Relaxed structures from a DFT study of the reaction Si-O + H2O → Si-OH + H-O of one molecule with one Si-O bond in amorphous SiOₓ with x = 1.5 (modelled as Si44O66)

They can include metastable forms, forms that only their symmetry keeps from distorting, and reference structures, such as a clean host or a free molecule. Many lattices were held, and may come from another functional. Learned potentials proposed many of the starting structures, and made any amorphous part.

A cell of the film after the reaction (2 H, 67 O and 44 Si atoms), relaxed in r2SCAN+rVV10:
113
Lattice="12.0841 -0.2065 0.1246 -0.2069 12.0452 -0.0414 0.1246 -0.0413 11.9298" pbc="T T T"
Si 6.721 8.255 0.163
O 4.658 4.89 0.331
Si 9.504 11.255 0.402
Si 3.298 8.537 0.637
O 10.718 3.698 0.691
Si 4.328 3.38 0.791
Si 8.859 8.271 1.002
O 2.728 3.343 1.135
O 9.426 9.792 1.083
Si 0.828 7.105 1.169
O 1.274 5.557 1.322
O 9.571 0.378 1.518
O 2.038 8.097 1.571
Si 5.251 8.74 1.811
O 5.175 3.1 2.125
Si 1.759 4.223 2.12
O 11.636 7.206 2.219
Si 10.91 3.261 2.279
O 0.445 3.306 2.417
O 5.672 10.224 2.355
O 9.033 7.672 2.499
Si 9.984 1.186 2.849
O 5.432 7.536 2.9
Si 10.371 7.116 3.242
O 3.618 11.688 3.232
Si 5.137 11.176 3.526
Si 5.684 3.431 3.638
O 10.915 0.187 3.727
O 8.642 1.545 3.675
O 6.297 0.406 3.751
O 5.902 5.062 3.809
Si 10.224 4.933 3.941
O 1.12 11.72 4.047
O 3.52 6.21 4.131
Si 5.121 6.477 4.066
Si 7.135 1.724 4.241
Si 2.598 4.835 4.2
Si 2.807 0.204 4.412
O 2.827 1.817 4.439
O 10.737 8.039 4.521
Si 11.742 11.761 4.824
O 8.927 4.644 4.945
O 11.516 5.02 4.949
O 5.078 10.261 4.874
Si 3.785 3.029 4.987
O 5.594 7.146 5.443
O 11.261 10.403 5.535
Si 0.797 4.945 5.629
O 3.145 11.752 5.827
O 10.191 2.668 5.949
Si 10.79 8.896 5.889
O 12.103 0.874 5.97
Si 8.948 3.688 6.283
Si 4.401 10.803 6.262
Si 7.178 2.192 6.533
O 0.574 3.573 6.499
O 3.948 2.929 6.63
O 1.122 6.164 6.626
Si 11.534 2.185 6.698
O 7.998 10.555 6.758
Si 6.137 7.301 6.942
O 7.607 7.965 6.903
O 11.879 8.223 6.921
O 5.567 11.703 6.963
Si 8.75 9.115 7.062
O 2.45 8.373 7.187
Si 1.054 7.58 7.377
O 7.922 1.035 7.477
O 6.308 5.824 7.561
Si 7.066 11.61 7.573
Si 5.191 2.817 7.708
O 9.291 4.478 7.677
Si 3.77 9.157 7.72
O 5.07 8.159 7.826
O 11.137 1.85 8.231
H 2.027 2.203 8.197
O 1.545 1.407 8.462
Si 5.868 4.771 8.716
O 4.846 1.762 8.924
O 0.935 7.224 8.949
O 3.471 9.875 9.141
O 6.926 11.211 9.126
Si 0.107 1.496 9.225
Si 8.817 4.639 9.23
Si 9.544 9.272 9.237
O 10.899 10.232 9.155
O 7.257 4.238 9.426
O 8.933 6.208 9.6
O 4.883 5.544 9.752
Si 11.787 11.189 10.124
O 2.867 2.838 10.152
O 9.755 3.761 10.22
Si 0.061 6.706 10.202
Si 7.768 10.383 10.229
O 1.174 10.734 10.163
Si 4.01 1.684 10.319
Si 9.995 7.25 10.27
O 0.046 5.084 10.43
Si 2.778 10.677 10.366
O 3.556 0.146 10.549
O 12 2.308 10.633
H 2.205 2.98 10.842
O 6.715 9.334 10.891
Si 11.164 3.65 11.022
Si 4.951 6.103 11.267
O 8.373 11.427 11.321
O 6.431 6.742 11.494
O 0.692 7.371 11.537
O 4.837 2.19 11.64
O 3.815 7.231 11.557
O 11.055 11.287 11.577
O 3.09 9.828 11.706
O 9.827 7.281 11.91

A cell of the film with the gas or its products, at a minimum along the reaction's path (2 H, 67 O and 44 Si atoms), relaxed in r2SCAN+rVV10:
113
Lattice="12.0841 -0.2065 0.1246 -0.2069 12.0452 -0.0414 0.1246 -0.0413 11.9298" pbc="T T T"
Si 6.66 8.298 0.133
O 4.534 4.921 0.326
Si 9.525 11.255 0.453
Si 4.127 3.38 0.595
Si 3.244 8.514 0.711
O 10.552 3.882 0.876
Si 8.81 8.295 0.987
O 2.585 3.327 1.082
Si 0.762 7.105 1.119
O 1.165 5.548 1.204
O 9.377 9.807 1.162
O 9.674 0.364 1.593
O 1.961 8.069 1.603
O 5.113 2.893 1.79
Si 5.227 8.746 1.835
Si 1.687 4.266 2.056
O 11.57 7.181 2.178
Si 10.861 3.299 2.392
O 5.582 10.24 2.392
O 0.398 3.358 2.467
O 8.993 7.615 2.467
Si 9.993 1.198 2.934
O 5.615 7.587 2.902
Si 10.358 7.113 3.24
Si 5.566 3.251 3.336
O 3.598 11.747 3.332
H 7.823 7.005 3.504
O 5.854 4.855 3.575
Si 5.087 11.146 3.613
O 8.624 1.538 3.723
O 3.712 6.224 3.787
O 6.339 0.29 3.899
O 10.919 0.274 3.895
Si 10.288 4.941 4.045
Si 2.697 4.965 3.999
Si 5.371 6.399 3.997
Si 7.079 1.718 4.201
O 1.085 11.672 4.169
O 7.373 6.639 4.296
Si 2.758 0.22 4.505
O 2.689 1.829 4.505
O 10.699 8.11 4.462
H 7.845 5.832 4.591
Si 3.731 3.062 4.783
O 4.972 10.205 4.941
O 11.607 5.135 4.978
Si 11.725 11.756 4.972
O 9.045 4.608 5.116
Si 0.968 5.018 5.509
O 5.314 6.894 5.558
O 11.191 10.393 5.64
Si 10.722 8.863 5.895
O 3.114 11.784 5.923
O 0.062 1.01 6.056
O 0.836 3.552 6.21
O 10.357 2.706 6.349
Si 4.343 10.787 6.34
O 4.063 3.181 6.389
Si 7.168 2.241 6.518
Si 9.034 3.656 6.483
O 1.236 6.141 6.623
O 7.947 10.534 6.749
Si 11.839 2.247 6.822
Si 6.043 7.226 6.948
O 7.483 7.975 6.886
O 11.791 8.114 6.899
O 5.527 11.675 7.017
Si 8.668 9.082 7.054
O 2.347 8.433 7.182
O 7.902 1.021 7.384
Si 1.015 7.543 7.364
Si 5.103 2.874 7.612
Si 7.048 11.611 7.564
O 6.346 5.807 7.656
O 9.218 4.526 7.847
O 4.986 8.084 7.839
Si 3.711 9.097 7.758
O 11.949 2.105 8.421
O 4.427 1.794 8.648
Si 5.795 4.761 8.768
O 0.88 7.148 8.925
O 10.887 10.416 9.105
O 6.977 11.305 9.146
Si 9.572 9.377 9.21
O 3.44 9.653 9.248
Si 8.696 4.725 9.377
O 7.151 4.268 9.563
Si 0.435 1.692 9.683
O 8.816 6.314 9.672
O 2.043 1.964 9.819
O 4.764 5.548 9.755
Si 3.604 1.547 10.028
O 1.171 10.675 10.147
Si -0.004 6.697 10.194
Si 9.966 7.329 10.246
Si 7.801 10.449 10.242
Si 11.834 11.248 10.154
O 3.652 -0.018 10.431
O 9.609 3.862 10.399
Si 2.769 10.555 10.4
O 12.012 4.884 10.635
O 6.747 9.367 10.849
O 11.73 2.302 10.982
O 4.33 2.425 11.192
Si 11.008 3.731 11.211
Si 4.856 6.132 11.262
O 8.386 11.455 11.386
O 6.334 6.785 11.48
O 0.64 7.424 11.496
O 3.729 7.26 11.568
O 11.062 11.222 11.595
O 3.038 9.832 11.815
O 9.829 7.377 11.89

A cell of the film with the gas or its products, at a minimum along the reaction's path (2 H, 67 O and 44 Si atoms), relaxed in r2SCAN+rVV10:
113
Lattice="12.0841 -0.2065 0.1246 -0.2069 12.0452 -0.0414 0.1246 -0.0413 11.9298" pbc="T T T"
Si 6.66 8.34 0.087
O 4.702 4.869 0.339
Si 9.507 11.319 0.425
Si 4.151 3.37 0.607
Si 3.213 8.426 0.749
O 10.607 3.835 0.848
O 2.586 3.457 1.008
Si 8.803 8.34 0.955
O 9.392 9.845 1.084
Si 0.668 7.149 1.165
O 1.042 5.59 1.302
O 9.619 0.399 1.59
O 1.918 8.064 1.648
O 5.047 2.817 1.837
Si 5.225 8.741 1.81
Si 1.697 4.312 2.067
O 11.462 7.298 2.174
Si 10.91 3.299 2.382
O 8.885 7.706 2.45
O 5.553 10.203 2.425
O 0.449 3.348 2.486
Si 10.018 1.205 2.93
O 5.851 7.57 2.915
H 6.844 7.607 3.031
Si 10.222 7.155 3.227
Si 5.547 3.098 3.383
O 3.67 11.811 3.384
O 5.912 4.66 3.714
O 3.931 6.173 3.668
Si 5.112 11.113 3.671
O 10.96 0.237 3.832
O 8.675 1.546 3.763
O 6.473 0.144 3.975
Si 2.814 5.001 3.972
Si 10.309 4.973 3.993
O 1.121 11.625 4.145
Si 7.115 1.633 4.22
Si 5.574 6.248 4.155
O 7.254 6.531 4.411
Si 2.766 0.217 4.531
O 10.586 8.109 4.479
O 2.637 1.823 4.552
H 7.773 5.733 4.585
Si 3.715 3.028 4.818
O 11.695 5.222 4.824
Si 11.751 11.732 4.928
O 4.924 10.147 4.969
O 9.136 4.591 5.11
Si 1.011 5.079 5.438
O 5.189 6.908 5.629
O 11.197 10.386 5.615
Si 10.69 8.87 5.898
O 0.098 1.012 5.986
O 3.099 11.763 5.951
O 0.846 3.581 6.07
O 10.388 2.681 6.366
O 4.037 3.15 6.429
Si 4.326 10.765 6.373
Si 7.187 2.256 6.507
Si 9.077 3.648 6.465
O 1.191 6.134 6.638
O 7.961 10.562 6.743
Si 11.902 2.255 6.751
O 7.436 8.022 6.917
O 11.774 8.12 6.888
Si 6.016 7.232 6.978
O 5.528 11.673 6.99
Si 8.65 9.099 7.067
O 2.339 8.422 7.171
O 7.9 1.041 7.399
Si 0.994 7.548 7.362
Si 7.045 11.629 7.549
Si 5.118 2.859 7.621
O 6.353 5.813 7.675
O 9.238 4.517 7.834
Si 3.691 9.075 7.792
O 4.97 8.075 7.908
O 12.099 2.116 8.342
O 4.498 1.759 8.679
Si 5.809 4.749 8.77
O 0.871 7.188 8.935
O 10.911 10.393 9.139
O 6.958 11.321 9.127
Si 9.565 9.388 9.227
O 3.378 9.612 9.28
Si 8.714 4.718 9.36
Si 0.499 1.691 9.627
O 7.17 4.256 9.558
O 8.819 6.31 9.65
O 2.105 1.925 9.819
O 4.769 5.518 9.769
Si 3.658 1.505 10.049
Si -0.006 6.722 10.206
Si 9.951 7.327 10.245
Si 7.787 10.49 10.232
Si 11.852 11.265 10.163
O 1.174 10.682 10.268
O 9.638 3.869 10.385
O 3.695 -0.063 10.466
Si 2.777 10.525 10.457
O 12.037 4.906 10.632
O 6.702 9.433 10.841
O 11.774 2.314 10.899
O 4.355 2.386 11.225
Si 11.046 3.728 11.181
Si 4.889 6.092 11.275
O 6.331 6.831 11.443
O 8.361 11.513 11.364
O 0.62 7.447 11.522
O 3.71 7.153 11.646
O 11.047 11.34 11.582
O 9.789 7.36 11.887
O 3.097 9.765 11.853

A cell of the film after the reaction (2 H, 67 O and 44 Si atoms), relaxed in r2SCAN+rVV10:
113
Lattice="12.0841 -0.2065 0.1246 -0.2069 12.0452 -0.0414 0.1246 -0.0413 11.9298" pbc="T T T"
O 4.786 4.813 0.183
Si 6.697 8.323 0.292
Si 9.632 11.262 0.48
Si 4.226 3.366 0.644
Si 3.234 8.46 0.683
O 10.617 3.9 0.899
O 2.685 3.496 1.111
Si 8.833 8.302 1.111
Si 0.742 7.167 1.24
O 9.395 9.828 1.186
O 1.147 5.615 1.355
O 9.799 0.377 1.616
O 1.985 8.112 1.665
H 6.296 5.636 1.842
Si 5.148 8.925 1.846
O 5.162 2.957 1.908
Si 1.744 4.328 2.138
O 6.04 6.479 2.237
O 5.389 10.508 2.214
O 11.562 7.276 2.295
Si 10.936 3.329 2.42
O 0.478 3.368 2.494
O 8.986 7.686 2.603
Si 10.072 1.231 2.954
Si 10.322 7.127 3.342
O 3.836 0.016 3.41
O 5.181 8.221 3.379
Si 5.586 3.192 3.494
Si 5.069 11.345 3.536
O 8.689 1.599 3.711
Si 5.425 6.364 3.794
O 6.476 0.28 3.924
O 5.901 4.737 3.914
O 3.783 6.248 3.948
O 10.95 0.302 3.956
Si 10.286 4.941 4.078
Si 2.744 4.985 4.12
H 5.055 8.845 4.137
O 1.125 11.704 4.183
Si 7.172 1.725 4.272
Si 2.741 0.345 4.567
O 2.577 1.938 4.65
O 10.699 8.05 4.613
O 4.915 10.312 4.825
Si 3.734 3.073 4.91
O 11.654 5.127 4.954
Si 11.764 11.763 5.007
O 9.108 4.534 5.161
O 6.087 6.925 5.19
Si 0.959 5.022 5.582
O 11.26 10.382 5.646
O 3.139 11.853 5.949
Si 10.774 8.879 5.99
O 0.117 0.984 6.117
O 0.845 3.542 6.243
Si 4.343 10.813 6.304
O 10.385 2.643 6.475
O 4.072 3.143 6.514
Si 9.091 3.642 6.538
Si 7.235 2.218 6.596
O 1.12 6.087 6.773
Si 6.27 7.153 6.764
O 7.938 10.47 6.829
Si 11.889 2.218 6.889
O 7.694 7.87 7.023
O 11.843 8.165 7.014
O 5.55 11.618 7.028
O 2.401 8.325 7.114
Si 8.765 9.083 7.168
Si 1.033 7.533 7.448
O 5.056 8.023 7.438
O 7.918 0.971 7.468
O 6.316 5.719 7.492
Si 3.776 9.019 7.61
Si 7.053 11.566 7.635
Si 5.163 2.856 7.693
O 9.285 4.563 7.872
O 12.073 2.077 8.479
Si 5.848 4.793 8.739
O 4.536 1.783 8.764
O 0.959 7.236 9.036
O 3.557 9.542 9.133
O 10.888 10.464 9.163
O 6.962 11.263 9.218
Si 9.602 9.397 9.316
Si 8.771 4.764 9.399
O 7.208 4.356 9.559
O 4.848 5.671 9.687
O 8.892 6.345 9.718
Si 0.522 1.675 9.756
O 2.134 1.912 9.92
O 1.241 10.616 10.005
Si 3.688 1.463 10.111
Si 11.913 11.228 10.184
Si 0.047 6.738 10.279
Si 2.836 10.448 10.273
Si 7.831 10.48 10.343
O 3.528 11.911 10.328
O 9.675 3.883 10.42
Si 10.01 7.355 10.355
O 12.081 4.914 10.675
O 11.806 2.321 11.021
O 6.784 9.485 11.084
Si 11.076 3.75 11.237
Si 4.938 6.132 11.239
O 4.376 2.252 11.36
O 8.527 11.535 11.381
O 6.349 6.904 11.458
O 0.646 7.456 11.604
O 3.716 7.114 11.662
O 3.032 9.7 11.681
O 11.198 11.156 11.66
O 9.822 7.365 11.994

A cell of the film with the gas or its products, at a minimum along the reaction's path (2 H, 67 O and 44 Si atoms), relaxed in r2SCAN+rVV10:
113
Lattice="11.9118 0.0779 0.0449 0.0777 11.8658 0.1888 0.0449 0.1892 12.0088" pbc="T T T"
O 3.39 1.706 0.142
O 10.313 9.333 0.215
O 1.651 11.567 0.219
Si 9.879 3.297 0.255
O 6.139 8.893 0.273
O 6.004 1.276 0.414
O 8.769 4.442 0.645
O 2.88 5.223 0.621
O 1.643 7.538 0.723
O 4.923 3.637 0.897
Si 7.204 9.935 1.026
Si 8.511 5.976 1.109
O 9.884 6.878 1.184
Si 6.291 0.098 1.512
Si 10.522 8.361 1.536
Si 1.842 10.687 1.585
Si 3.822 4.503 1.71
Si 0.949 8.512 1.828
O 3.469 10.478 1.767
O 0.576 2.795 1.947
Si 10.876 2.671 2.208
O 7.389 0.661 2.609
O 4.607 5.571 2.627
O 7.777 6.042 2.558
O 2.936 3.635 2.739
O 9.688 9.009 2.793
Si 4.475 11.265 2.799
O 10.651 1.233 2.948
O 1.342 11.574 2.864
Si 8.062 9.196 3.11
O 3.657 0.726 3.192
Si 1.588 2.905 3.233
O 10.394 3.87 3.225
O 1.52 8.16 3.326
Si 2.09 0.695 3.72
Si 7.474 7.066 3.801
Si 7.9 0.116 4.077
O 4.746 10.251 4.059
Si 4.665 5.965 4.198
O 5.942 6.95 4.322
O 7.836 10.349 4.263
Si 10.097 0.771 4.432
O 0.831 3.788 4.394
Si 11.159 4.238 4.631
O 3.278 6.662 4.636
Si 2.363 8.002 4.716
O 10.992 5.829 4.837
O 8.452 6.656 5.034
O 6.97 0.829 5.234
O 4.893 4.709 5.174
Si 3.824 9.749 5.326
O 11.108 11.466 5.282
O 8.354 3.065 5.749
Si 9.923 6.716 5.667
O 10.532 8.219 5.724
Si 9.96 2.667 5.833
O 3.747 2.487 5.945
O 1.276 7.88 5.928
Si 2.307 11.492 5.973
Si 6.979 2.245 6.08
Si 5.03 3.472 6.191
O 4.914 9.204 6.435
Si 0.113 10.882 6.52
Si 11.852 8.643 6.622
Si 2.993 1.442 6.947
O 9.854 6.136 7.186
O 10.36 2.265 7.364
O 6.932 1.923 7.674
O 1.779 2.275 7.66
O 5.024 3.945 7.765
O 11.452 11.692 7.915
Si 5.316 9.111 7.992
O 4.097 1.034 8.088
O 11.571 7.936 8.091
O 8.799 0.259 8.172
Si 10.308 0.906 8.252
O 6.904 9.318 8.296
Si 10.285 7.004 8.489
O 4.809 7.708 8.623
O 1.701 9.645 8.607
O 4.464 10.277 8.748
Si 7.476 0.967 8.832
O 9.034 7.913 8.907
H 2.635 9.667 8.869
Si 1.706 2.956 9.127
H 1.288 8.903 9.071
O 0.442 3.948 9.218
Si 4.601 4.007 9.322
Si 4.708 11.776 9.307
O 2.994 3.892 9.408
Si 7.923 8.898 9.529
O 6.309 11.916 9.522
O 10.663 6.015 9.691
O 10.591 1.376 9.778
O 5.07 5.428 9.91
O 8.007 1.782 10.129
Si 4.799 7.006 10.105
O 1.67 1.748 10.207
O 8.739 10.169 10.187
Si 11.807 5.094 10.349
O 5.192 2.886 10.366
O 3.818 11.874 10.642
O 3.332 7.257 10.759
Si 9.428 1.605 10.915
O 1.062 5.974 10.859
Si 2.586 0.878 11.206
Si 6.642 7.896 11.229
O 11.164 4.265 11.556
Si 2.248 6.582 11.757
Si 9.123 10.488 11.751
Si 4.927 2.527 11.943
O 7.558 6.799 12.012
O 9.512 12.065 11.95

A cell of the film after the reaction (2 H, 67 O and 44 Si atoms), relaxed in r2SCAN+rVV10:
113
Lattice="11.9118 0.0779 0.0449 0.0777 11.8658 0.1888 0.0449 0.1892 12.0088" pbc="T T T"
O 7.557 6.526 0.133
Si 9.938 3.158 0.189
O 6.338 8.914 0.3
O 1.613 11.685 0.427
O 6.28 1.328 0.533
O 8.843 4.316 0.632
O 2.939 5.18 0.778
O 1.829 7.555 0.781
O 4.961 3.545 0.883
Si 7.426 9.957 1.03
Si 8.616 5.844 1.157
O 10.009 6.719 1.203
Si 10.651 8.206 1.527
Si 6.476 0.091 1.581
Si 1.895 10.666 1.679
Si 3.935 4.411 1.772
O 3.535 10.442 1.762
O 0.708 2.691 1.928
Si 1.057 8.462 1.878
Si 10.995 2.595 2.156
O 7.956 5.927 2.647
O 4.779 5.436 2.685
O 7.452 0.634 2.806
O 3.071 3.52 2.796
O 9.838 8.899 2.777
Si 4.596 11.215 2.751
O 10.752 1.202 2.974
O 1.455 11.462 3.034
O 3.784 0.684 3.141
O 10.517 3.862 3.098
Si 8.227 9.163 3.117
Si 1.684 2.838 3.241
O 1.639 8.111 3.375
Si 2.253 0.648 3.775
Si 7.625 7.029 3.819
O 4.934 10.207 4.014
Si 4.83 5.895 4.236
O 0.912 3.784 4.335
O 6.091 6.904 4.333
O 8.065 10.291 4.323
Si 8.16 11.931 4.402
Si 10.277 0.797 4.506
Si 11.241 4.28 4.51
O 3.436 6.606 4.647
O 11.099 5.882 4.679
Si 2.54 7.963 4.726
O 8.608 6.73 5.086
O 5.087 4.665 5.239
Si 4.048 9.685 5.301
O 11.379 11.561 5.359
O 7.218 0.737 5.477
Si 10.119 6.76 5.626
O 10.751 8.258 5.703
Si 10.2 2.732 5.858
O 3.991 2.428 6.03
O 1.491 7.901 5.98
Si 2.614 11.454 5.993
O 8.583 3.005 6.074
Si 7.192 2.191 6.315
Si 5.246 3.447 6.275
O 5.088 9.096 6.432
Si 0.434 10.92 6.523
Si 0.135 8.588 6.591
Si 3.175 1.418 7.015
O 10.148 6.141 7.13
O 11.006 2.449 7.261
H 7.324 11.49 7.257
O 9.531 0.431 7.426
O 2.009 2.292 7.748
O 5.191 3.965 7.829
O 6.977 1.899 7.911
O 0.194 11.749 7.935
Si 5.396 8.936 8.015
H 9.124 11.525 7.963
Si 10.871 1.06 8.091
O 11.764 7.984 8.102
O 4.19 0.936 8.195
O 7.428 11.283 8.203
O 6.98 8.849 8.338
Si 10.518 6.991 8.468
O 4.74 7.596 8.647
O 4.665 10.178 8.746
O 9.238 7.837 8.902
Si 7.114 0.714 8.997
Si 1.915 2.982 9.211
O 0.698 4.026 9.222
Si 4.84 3.998 9.403
Si 4.547 11.608 9.442
O 3.241 3.834 9.564
Si 8.072 8.724 9.555
O 10.783 1.414 9.659
O 10.856 5.999 9.67
O 5.872 0.202 9.923
O 5.31 5.415 9.992
O 8.211 1.183 10.057
O 8.862 10.077 10.134
Si 4.899 6.97 10.154
O 1.711 1.834 10.338
O 5.508 2.891 10.407
Si 11.94 5.057 10.381
O 3.358 11.54 10.514
Si 9.622 1.395 10.811
O 3.449 7.109 10.848
O 1.11 5.91 11.065
Si 2.56 0.802 11.243
Si 6.778 7.849 11.302
O 11.19 4.126 11.443
Si 9.337 10.368 11.692
Si 5.142 2.439 11.935
Si 2.353 6.525 11.869
O 9.946 11.879 11.851
O 3.732 1.63 12.006
O 10.475 9.293 12.166

A cell of the film after the gas was taken out (66 O and 44 Si atoms), relaxed in r2SCAN+rVV10:
110
Lattice="11.9118 0.0779 0.0449 0.0777 11.8658 0.1888 0.0449 0.1892 12.0088" pbc="T T T"
O 3.395 1.715 0.148
Si 9.878 3.297 0.246
O 10.3 9.323 0.21
O 1.657 11.579 0.232
O 6.14 8.883 0.281
O 6.009 1.277 0.411
O 8.764 4.434 0.65
O 2.858 5.198 0.648
O 1.641 7.518 0.747
O 4.931 3.638 0.904
Si 7.199 9.932 1.03
Si 8.508 5.97 1.108
O 9.883 6.869 1.193
Si 6.287 0.098 1.507
Si 10.517 8.357 1.533
Si 1.842 10.682 1.587
Si 3.822 4.491 1.724
Si 0.942 8.508 1.828
O 3.467 10.47 1.777
O 0.587 2.791 1.947
Si 10.884 2.675 2.196
O 7.386 0.657 2.605
O 4.602 5.565 2.636
O 7.765 6.04 2.553
O 2.954 3.608 2.758
O 9.685 9.009 2.79
Si 4.475 11.265 2.801
O 10.647 1.234 2.927
O 1.339 11.557 2.877
Si 8.061 9.195 3.111
O 3.651 0.717 3.203
Si 1.592 2.896 3.238
O 10.404 3.869 3.219
O 1.502 8.17 3.335
Si 2.084 0.683 3.729
Si 7.469 7.064 3.797
Si 7.897 0.115 4.072
O 4.762 10.256 4.062
Si 4.661 5.969 4.203
O 5.936 6.957 4.319
O 7.841 10.348 4.266
Si 10.091 0.78 4.41
O 0.836 3.783 4.396
Si 11.163 4.233 4.629
O 3.27 6.666 4.635
Si 2.366 8.012 4.71
O 10.994 5.822 4.843
O 8.449 6.643 5.026
O 6.972 0.831 5.228
O 4.894 4.719 5.185
Si 3.841 9.742 5.322
O 11.11 11.478 5.261
Si 9.918 6.714 5.659
O 10.531 8.22 5.68
Si 9.963 2.662 5.827
O 8.358 3.063 5.755
O 3.745 2.497 5.948
O 1.29 7.914 5.937
Si 2.326 11.488 5.992
Si 6.98 2.244 6.08
Si 5.034 3.477 6.194
O 4.914 9.179 6.431
Si 0.106 10.893 6.492
Si 11.832 8.647 6.592
Si 2.997 1.455 6.956
O 9.856 6.164 7.186
O 10.375 2.239 7.348
O 6.936 1.913 7.67
O 1.771 2.275 7.662
O 5.035 3.945 7.767
O 11.464 11.67 7.916
Si 5.289 9.118 8.001
O 4.096 1.062 8.104
O 11.565 7.977 8.067
O 8.801 0.248 8.161
Si 10.31 0.889 8.248
O 6.883 9.319 8.307
Si 10.295 7.038 8.486
O 4.792 7.715 8.637
O 4.443 10.305 8.706
Si 7.475 0.953 8.828
O 9.039 7.937 8.906
Si 1.707 2.96 9.13
O 0.443 3.952 9.215
Si 4.607 4.01 9.323
Si 4.699 11.776 9.302
O 2.999 3.891 9.403
Si 7.912 8.906 9.53
O 6.303 11.916 9.523
O 10.686 6.045 9.679
O 10.595 1.358 9.773
O 5.078 5.43 9.906
O 8.015 1.769 10.121
Si 4.799 7.007 10.114
O 1.672 1.753 10.212
O 8.721 10.183 10.19
Si 11.812 5.106 10.343
O 5.198 2.893 10.37
O 3.82 11.881 10.646
O 3.353 7.237 10.806
Si 9.432 1.597 10.912
O 1.073 5.958 10.872
Si 2.593 0.886 11.213
Si 6.645 7.892 11.229
O 11.147 4.275 11.538
Si 2.25 6.568 11.777
Si 9.115 10.488 11.754
Si 4.934 2.532 11.945
O 7.566 6.794 12.005
O 9.515 12.062 11.956
